Relaxed structures: amorphous Ti52Ba25Zr15Si8 oxide

A learned potential made each cell by melting and quenching, and DFT then relaxed it at 0 K.

A cell of the glass, with its volume free (Ba9O63Si3Ti19Zr5), relaxed in r2SCAN+rVV10:
99
Lattice="11.1095 0 0 0 11.1095 0 0 0 11.1095" pbc="T T T"
O 2.419 4.995 0.139
O 1.794 7.577 0.084
Zr 1.798 0.663 0.151
O 3.276 2.085 0.345
Ti 6.729 6.949 0.411
O 10.494 8.427 0.404
O 8.506 2.071 0.487
Ti 9.524 6.664 0.466
O 5.417 0.311 0.814
Ti 7.514 3.631 0.82
O 6.132 8.656 0.78
O 10.845 0.526 0.896
Ba 8.272 10.167 0.888
O 4.016 7.21 1.132
Ti 4.856 2.138 1.191
Ti 4.691 9.808 1.203
O 6.194 5.338 1.376
O 2.791 10.309 1.381
Ba 0.325 3.771 1.729
Ti 3.319 5.565 1.786
O 8.16 6.971 1.845
O 4.076 3.875 2.139
O 10.416 6.15 2.053
O 8.785 4.059 2.196
O 1.68 1.246 2.31
O 6.489 2.88 2.38
O 1.91 5.603 2.81
Ba 0.801 8.01 2.846
Ti 11.094 0.527 2.853
Ti 5.679 4.722 2.998
O 4.765 9.849 2.966
O 4.529 1.405 3.137
Ti 8.879 5.601 3.069
O 9.972 10.092 3.132
O 10.073 1.86 3.334
Zr 3.055 0.002 3.41
O 7.472 0.064 3.41
O 4.499 5.999 3.468
Zr 6.36 1.653 4.042
O 7.209 5.277 3.964
O 10.16 4.581 4.359
O 2.744 9.202 4.362
O 1.104 11.105 4.442
Ti 8.697 10.361 4.458
O 9.297 6.888 4.554
O 5.416 3.592 4.793
Ba 2.882 4.173 4.851
O 0.892 2.594 4.999
Ba 4.933 8.065 5.15
Zr 9.966 2.624 5.266
O 7.833 2.864 5.306
O 0.036 8.833 5.493
O 7.923 8.94 5.537
O 9.133 0.487 5.612
O 3.278 0.972 5.57
O 5.863 0.503 5.657
Ti 6.772 4.392 5.725
Ti 10.47 5.753 5.809
Si 8.343 7.392 5.785
Ti 1.571 9.539 5.752
O 1.09 6.058 5.892
O 7.079 6.447 6.17
Ti 1.457 1.414 6.313
Si 4.543 0.675 6.612
O 3.725 5.94 6.567
O 10.065 4.291 6.876
O 10.758 1.746 7.034
O 9.463 7.095 6.957
O 2.405 8.374 7.09
O 1.43 10.775 7.233
Ti 2.316 6.561 7.344
O 4.21 10.337 7.312
O 6.558 4.042 7.437
O 2.032 2.615 7.496
O 4.9 1.78 7.69
Ba 7.462 1.585 7.847
Ba 10.147 9.602 7.873
Zr 0.187 3.232 8.382
O 1.252 5.007 8.451
Ba 8.162 5.575 8.645
Ti 2.895 10.145 8.647
Ba 4.058 3.636 9.144
O 3.021 6.539 9.124
O 0.367 7.619 9.143
O 9.426 2.913 9.196
O 2.925 0.545 9.447
O 9.096 0.161 9.62
O 3.919 9.175 9.991
O 1.13 9.988 10.04
O 0.59 2.15 10.15
Ti 1.315 5.937 10.103
O 5.599 6.588 10.054
Ti 3.977 7.422 10.421
Ti 9.806 1.559 10.453
O 8.204 7.578 10.499
Si 0.657 8.5 10.481
O 10.75 5.472 10.671
O 5.911 2.993 11.013
O 8.186 5.111 11.057

A cell of the glass, with its volume free (Ba9O65Si3Ti19Zr6), relaxed in r2SCAN+rVV10:
102
Lattice="11.2086 0 0 0 11.2086 0 0 0 11.2086" pbc="T T T"
O 0.454 3.762 0.164
Ti 7.702 6.104 0.152
O 10.799 8.409 0.238
Ba 4.48 10.94 0.206
O 7.228 1.751 0.492
O 4.538 5.511 0.49
O 9.589 5.875 0.548
O 0.83 11.204 0.698
Ti 8.653 0.507 0.805
O 3.913 2.198 0.762
O 3.613 8.204 0.783
O 7.102 10.437 0.836
Ti 9.898 3.979 0.866
Ti 5.141 6.934 1.199
O 10.005 1.869 1.351
O 1.872 5.729 1.384
Ti 0.462 1.287 1.868
O 6.733 6.116 1.94
O 8.396 4.03 1.965
Ba 5.7 3.675 2.13
O 9.121 10.683 2.311
O 1.629 2.595 2.431
O 8.287 8.079 2.366
O 5.46 8.901 2.436
O 3.197 10.593 2.433
Ti 7.218 9.587 2.45
O 10.773 4.338 2.693
Si 2.431 6.363 2.749
Ti 3.556 8.962 2.8
O 4.051 6.588 2.902
O 1.928 7.906 2.936
Ba 10.728 8.589 2.97
Ti 7.681 6.711 3.537
O 0.059 0.625 3.559
Ti 1.077 3.799 3.659
O 8.286 2.057 3.809
Zr 9.075 3.901 3.91
O 1.933 5.447 4.004
O 7.128 10.618 3.999
O 7.082 4.926 4.145
Zr 9.278 0.415 4.173
Ba 4.279 0.712 4.412
O 9.243 6.217 4.481
O 6.959 7.83 4.701
O 3.594 9.223 4.691
O 10.948 3.131 4.849
O 4.946 3.581 4.806
O 2.286 2.789 4.985
O 9.316 9.783 5.1
Ba 4.667 6.799 5.442
Ti 0.757 1.529 5.504
O 1.887 0.101 5.591
Ti 6.671 4.138 5.875
Zr 7.314 9.685 5.937
O 10.357 0.724 6.04
O 8.339 3.563 5.953
O 0.662 8.811 6.078
Ti 2.345 9.474 6.074
Ti 3.715 3.386 6.176
O 6.074 0.192 6.284
Ti 8.681 6.392 6.402
O 6.89 5.743 6.773
O 3.308 4.949 6.878
O 8.797 8.107 6.864
O 3.713 1.719 7.15
O 3.201 8.125 7.088
Zr 10.244 9.859 7.079
O 5.589 3.361 7.175
O 9.942 5.551 7.225
O 5.923 8.697 7.156
O 1.093 2.139 7.272
Ba 1.172 6.425 7.415
O 8.406 10.535 7.467
O 3.085 10.478 7.55
Zr 5.722 1.349 7.882
Ba 9.9 2.926 7.966
Ti 2.133 0.849 8.054
Ti 4.502 9.328 8.065
O 0.483 10.98 8.418
O 7.507 1.977 8.69
O 10.528 8.625 8.901
O 5.33 10.819 8.927
Ba 4.94 5.493 9.052
O 4.44 8.332 9.58
Ba 7.576 9.29 9.595
O 2.768 1.341 9.699
O 5.151 2.55 9.723
O 0.225 5.805 9.772
O 8.501 6.912 9.819
O 2.56 6.636 9.967
O 2.88 3.947 10.054
Ti 10.272 7.118 10.242
O 2.102 9.334 10.177
Ti 7.318 2.849 10.277
Zr 0.193 10.05 10.319
Si 3.658 2.563 10.44
O 9.086 3.325 10.46
Si 3.052 8.074 10.456
O 6.865 4.66 10.637
O 9.459 11.012 10.601
Ti 1.61 5.044 10.893
O 6.401 7.429 11.094

A cell of the glass, with its volume free (Ba9O63Si3Ti19Zr5), relaxed in r2SCAN+rVV10:
99
Lattice="11.1646 0 0 0 11.1646 0 0 0 11.1646" pbc="T T T"
O 1.672 10.933 0.082
O 7.458 1.913 0.24
O 4.718 4.612 0.174
Ti 6.196 5.938 0.202
Ti 3.483 0.152 0.356
Ti 2.106 8.411 0.914
O 5.222 0.835 0.954
O 3.797 9.368 0.996
Ti 3.283 5.569 1.081
Ti 10.976 6.552 1.096
O 7.351 5.528 1.405
Ba 10.15 10.206 1.357
O 4.801 6.72 1.551
O 9.622 7.621 1.638
Si 7.752 1.822 1.836
Ba 1.13 2.75 1.756
O 1.62 6.778 1.811
O 10.64 5 1.919
O 7.248 8.848 1.965
O 8.994 2.837 2.106
O 8.112 0.292 2.255
O 3.132 0.691 2.342
Zr 5.339 8.554 2.314
O 3.124 4.57 2.527
O 1.412 9.279 2.49
O 6.463 2.281 2.723
Ti 4.985 1.085 2.976
Ti 8.322 7.661 3.026
O 0.359 0.572 3.227
Ti 1.849 10.86 3.225
Ti 9.471 4.222 3.288
O 5.656 10.573 3.361
Ba 5.605 4.595 3.564
O 6.453 7.318 3.789
O 9.152 6.168 3.884
O 4.018 8.405 3.931
O 8.959 9.146 3.888
Ti 7.584 10.475 3.864
O 10.808 3.618 4.168
Ba 1.511 5.433 4.315
O 4.43 1.96 4.36
O 8.141 4.104 4.739
O 8.18 0.551 4.878
O 2.245 10.578 5.039
Ti 2.917 8.863 5.24
O 4.217 6.071 5.397
O 1.466 7.756 5.499
O 6.741 9.468 5.549
Zr 5.671 7.59 5.731
Ti 8.772 5.538 5.754
Ba 10.628 0.173 5.852
O 10.516 6.038 6.227
O 7.518 6.751 6.186
O 2.406 4.079 6.438
Ba 7.347 2.362 6.598
O 4.087 8.807 6.557
Ba 3.652 1.15 6.676
O 5.187 3.717 6.676
Ti 0.252 7.465 6.825
Ti 4.146 5.03 6.979
Si 6.857 10.195 7.015
O 5.873 0.266 7.178
O 0.712 1.982 7.217
O 10.604 8.976 7.244
O 8.325 4.7 7.441
O 8.389 10.707 7.386
Si 1.475 3.357 7.57
O 5.432 6.443 7.597
O 6.554 8.954 8.062
Ti 7.215 5.964 8.172
O 0.616 4.464 8.373
O 1.21 7.457 8.41
O 1.795 10.365 8.628
O 2.536 2.635 8.675
O 3.432 5.012 8.817
O 8.38 7.192 8.85
O 8.441 1.863 8.876
O 10.655 0.122 9.079
Ti 8.775 0.185 9.085
Ba 4.121 8.669 9.137
Zr 0.215 9.33 9.166
Zr 1.259 1.17 9.634
O 5.258 2.489 9.592
Zr 1.573 5.756 9.605
Ti 7.636 8.652 9.642
O 6.85 5.171 9.777
O 9.31 9.423 10.01
O 7.166 10.746 9.958
O 4.407 11.105 9.972
Ti 3.786 3.433 10.071
Ba 9.2 3.855 10.373
Ti 6.025 1.014 10.463
O 10.941 5.967 10.564
O 0.043 2.169 10.711
O 6.412 7.772 10.684
O 2.831 7.089 10.817
O 2.955 1.978 10.999
O 2.191 4.498 11.102
O 0.585 8.489 11.096

A cell of the glass, with its volume free (Ba9O65Si3Ti19Zr6), relaxed in r2SCAN+rVV10:
102
Lattice="11.2367 0 0 0 11.2367 0 0 0 11.2367" pbc="T T T"
O 9.675 9.149 0.018
Si 8.098 9.722 0.119
O 7.858 3.994 0.483
Si 9.157 4.978 0.51
O 2.605 5.867 0.484
O 7.142 8.511 0.708
O 4.477 3.565 0.8
O 0.332 7.362 0.801
Ba 10.466 1.352 0.863
O 8.788 6.51 0.945
O 3.444 0.754 1.085
O 1.337 10.31 1.252
O 8.109 10.87 1.296
Ti 2.692 2.508 1.488
Ba 6.117 1.512 1.723
O 10.08 4.3 1.687
Zr 4.271 5.424 1.681
Zr 11.116 9.11 1.807
Ti 7.593 7.559 2.25
O 1.238 1.965 2.302
O 6.029 6.459 2.362
O 2.636 4.203 2.53
O 9.244 8.529 2.653
O 10.338 10.822 2.796
O 3.219 6.884 2.889
O 9.081 2.047 3.01
Ba 0.697 5.81 3.03
Ti 8.866 3.741 3.061
O 3.877 2.126 3.212
Ti 8.614 10.285 3.186
O 7.011 3.738 3.302
O 6.994 8.981 3.377
Ba 2.445 11.011 3.529
O 0.635 8.515 3.55
O 8.21 6.189 3.681
O 4.718 4.78 3.83
O 7.225 0.196 3.938
O 4.442 9.307 3.858
Ti 6.519 5.376 4.096
Ti 3.432 3.551 4.177
Ti 3.979 7.639 4.265
O 9.767 4.202 4.61
Ti 6.037 10.166 4.572
Ti 10.72 8.929 5.043
O 9.235 9.962 5.014
O 4.878 0.37 5.074
Ba 10.709 1.5 5.084
O 10.5 6.929 5.148
O 5.54 6.966 5.113
O 1.959 4.396 5.307
O 0.648 10.404 5.349
Ti 9.108 5.822 5.405
O 2.095 1.596 5.628
Ba 6.705 2.344 5.699
O 7.229 4.955 5.701
O 2.855 7.858 5.748
O 4.056 2.98 5.997
O 6.655 9.516 6.148
Ti 3.777 0.981 6.425
O 8.144 7.263 6.535
O 3.009 10.435 6.501
Ti 6.302 7.716 6.598
Ti 2.164 3.235 6.677
Si 3.277 8.888 6.985
O 10.88 8.866 6.954
O 8.797 1.903 7.086
O 0.26 2.94 7.248
O 9.611 5.252 7.232
Ti 0.956 10.177 7.169
Ba 0.941 6.426 7.338
O 4.737 8.513 7.477
O 5.379 0.998 7.591
Ba 8.734 10.401 7.782
O 0.168 0.297 7.938
O 2.923 1.609 8.107
Zr 9.582 3.312 8.126
O 2.081 8.847 8.068
Ti 8.121 6.183 8.179
O 6.348 6.67 8.151
O 2.097 4.064 8.394
O 7.76 4.37 8.871
Zr 1.126 2.054 9.148
Ti 4.765 1.428 9.215
O 4.655 3.466 9.153
O 2.793 6.476 9.32
O 8.748 7.423 9.293
O 0.315 7.471 9.594
O 10.441 2.474 9.702
O 7.498 10.154 9.95
O 4.134 11.11 9.944
Ba 5.303 8.331 10.036
Zr 3.226 4.607 10.064
O 1.347 0.428 10.301
O 6.208 1.919 10.332
Zr 6.299 3.965 10.292
O 10.016 5.304 10.405
Ti 10.102 7.266 10.611
Ti 1.906 7.336 10.695
O 2.056 3.016 10.878
O 5.158 5.612 10.852
O 2.889 8.81 10.996
Ti 2.64 10.786 11.157

A cell of the glass, with its volume free (Ba9O63Si3Ti19Zr5), relaxed in r2SCAN+rVV10:
99
Lattice="11.09 0 0 0 11.09 0 0 0 11.09" pbc="T T T"
O 5.462 8.801 0.316
O 2.639 5.138 0.417
O 0.78 9.054 0.614
Zr 6.876 4.918 0.669
O 10.977 4.314 0.845
O 3.015 10.71 0.76
Ti 10.337 10.621 0.855
Ba 6.592 0.387 0.956
O 7.915 3.098 0.966
O 9.435 1.239 1.127
O 9.147 9.449 1.276
O 4.991 6.204 1.385
O 7.903 6.354 1.761
Ti 1.91 9.629 1.883
Ba 10.467 6.946 1.962
Ti 4.98 8.012 1.999
O 1.817 2.53 2.324
O 3.234 8.214 2.264
O 0.492 10.966 2.287
Ba 3.895 3.917 2.399
Ti 8.957 2.548 2.532
Ti 0.379 3.764 2.534
O 5.105 1.547 2.931
O 6.56 4.35 2.873
O 5.449 9.676 2.919
O 9.535 4.226 3.022
O 10.692 2.114 3.316
O 0.836 8.604 3.348
O 2.78 10.985 3.317
O 1.111 5.105 3.427
Ti 1.363 1.15 3.457
Ti 7.541 6.052 3.602
O 6.056 7.269 3.59
O 7.738 1.898 3.673
Ti 4.574 0.219 3.892
O 9.009 6.764 4.41
Ti 6.436 3.458 4.587
Ti 10.938 9.519 4.598
O 9.175 10.041 4.647
Ti 6.055 8.887 4.724
Ba 2.508 7.159 4.78
O 4.643 3.682 5.006
O 6.311 10.798 4.967
O 0.771 11.007 5.033
Zr 8.132 0.583 5.249
O 1.638 2.244 5.162
O 7.147 4.966 5.215
O 3.991 1.033 5.445
O 4.517 8.786 5.502
Ba 10.739 4.346 5.655
O 9.735 1.828 5.898
O 6.925 2.293 6.029
O 7.233 8.251 5.975
O 0.003 8.403 5.98
Ti 3.368 2.724 6.05
Ti 0.27 1.227 6.345
O 2.481 4.455 6.598
Zr 9.119 7.737 6.62
O 7.924 0.356 7.288
O 10.345 6.193 7.329
Ba 5.753 6.348 7.254
O 3.033 6.93 7.273
O 8.558 3.991 7.424
Ba 5.285 10.924 7.515
O 10.938 11.083 7.629
O 0.846 2.299 7.745
Ti 7.772 2.346 7.748
O 4.028 2.37 7.672
Si 2.737 5.457 7.865
O 8.07 6.687 8.106
O 9.336 9.015 8.182
Ti 9.198 5.261 8.498
Ba 1.221 8.487 8.728
O 6.438 2.587 8.837
O 4.034 4.88 8.79
O 5.817 8.464 8.761
Ti 8.997 10.754 8.76
O 1.552 5.613 8.951
Ti 0.48 1.116 9.128
O 9.171 1.771 9.055
O 10.553 4.248 9.327
O 2.045 0.28 9.398
Ti 4.474 2.869 9.482
O 3.782 9.764 9.505
Si 4.75 8.518 9.932
O 7.678 10.548 9.862
O 2.781 2.834 10.017
O 3.626 7.358 10.109
O 10.475 10.762 10.071
O 4.608 1.013 10.165
O 6.052 6.08 10.245
Si 3.329 0.017 10.341
Zr 1.312 4.132 10.342
O 8.436 4.919 10.334
Ba 7.897 7.999 10.336
O 0.302 2.197 10.593
Zr 9.476 3.024 10.641
Ti 4.244 5.711 10.678
O 5.124 3.823 11.066

A cell of the glass, with its volume free (Ba10O64Si2Ti19Zr6), relaxed in r2SCAN+rVV10:
101
Lattice="11.1611 0 0 0 11.1611 0 0 0 11.1611" pbc="T T T"
Ti 0.026 4.058 0.027
Ba 2.133 1.274 0.137
Ti 2.571 5.853 0.111
Ti 7.987 4.602 0.34
Ba 9.184 0.655 0.373
O 6.635 0.175 0.52
O 7.894 6.427 0.468
O 4.46 1.793 0.911
O 1.758 4.266 0.938
O 1.937 7.395 0.891
Ti 9.538 8.319 1.015
O 3.95 5.699 1.241
O 5.8 7.948 1.218
Ti 3.622 8.958 1.246
O 10.462 9.777 1.155
Zr 4.799 3.829 1.311
O 2.234 10.065 1.311
O 8.392 3.101 1.424
O 10.096 4.971 1.436
Ti 6.774 9.606 1.415
O 0.105 2.629 1.543
O 4.851 10.174 1.801
O 6.392 4.996 2.047
Ti 5.59 0.838 2.055
Ti 6.808 6.903 2.416
O 10.751 7.443 2.407
O 8.079 8.329 2.374
O 6.146 2.556 2.686
Ti 9.714 2.816 2.714
Ti 1.617 7.42 2.827
Zr 1.511 3.588 2.902
O 3.38 8.038 2.916
O 7.005 10.703 2.9
O 9.751 1.086 2.982
O 3.61 3.579 3.071
Ti 10.12 5.85 3.101
O 1.849 1.648 3.382
O 1.571 5.728 3.367
O 8.328 5.687 3.389
Ba 0.527 10.617 3.386
Ti 7.114 3.928 3.509
O 4.685 0.66 3.768
O 10.796 4.096 3.812
O 6.013 7.102 3.973
O 8.511 3.036 4.196
O 1.311 8.372 4.41
Zr 3.447 1.865 4.645
Ba 3.942 5.606 4.765
Ba 5.007 9.413 4.804
Ba 8.193 0.547 4.919
O 6.296 4.321 5.048
O 10.489 6.358 5.005
O 1.675 3.631 5.228
Ti 0.417 4.937 5.617
O 10.265 9.647 5.629
O 7.477 8.894 5.896
O 4.26 3.125 5.973
Ba 7.891 6.231 5.994
O 2.92 0.502 6.126
O 1.674 6.184 6.189
Zr 0.521 8.129 6.247
O 6.348 1.383 6.468
Ti 6.013 3.059 6.645
Ti 8.927 9.229 6.783
O 1.669 9.569 7.143
O 7.781 3.865 7.255
O 10.726 4.637 7.305
O 3.965 7.414 7.278
O 9.858 7.737 7.346
O 10.281 1.721 7.352
Si 2.834 10.681 7.455
O 4.258 9.905 7.74
O 8.551 10.814 7.65
Ba 1.875 2.732 7.827
Ti 2.66 6.405 7.943
O 3.537 4.817 8.008
Zr 9.325 3.355 8.29
O 0.916 7.275 8.253
Si 9.634 0.628 8.395
O 5.487 3.117 8.447
O 2.532 0.416 8.782
O 8.266 6.71 8.904
Ti 4.6 8.29 8.977
Ba 5.989 0.428 9.072
Zr 10.382 6.438 9.073
O 6.317 8.849 9.111
O 8.576 1.657 9.202
Ti 4.944 4.603 9.347
O 10.569 10.996 9.393
O 5.641 6.461 9.511
O 3.123 6.822 9.698
O 0.113 2.744 9.978
O 9.339 4.54 10.062
O 0.787 5.401 10.114
Ti 7.187 7.441 10.077
Ba 1.137 9.242 10.068
O 3.761 4.001 10.532
O 3.917 9.102 10.462
O 10.309 7.621 10.606
O 6.4 4.104 10.784
O 8.022 9.054 11.132
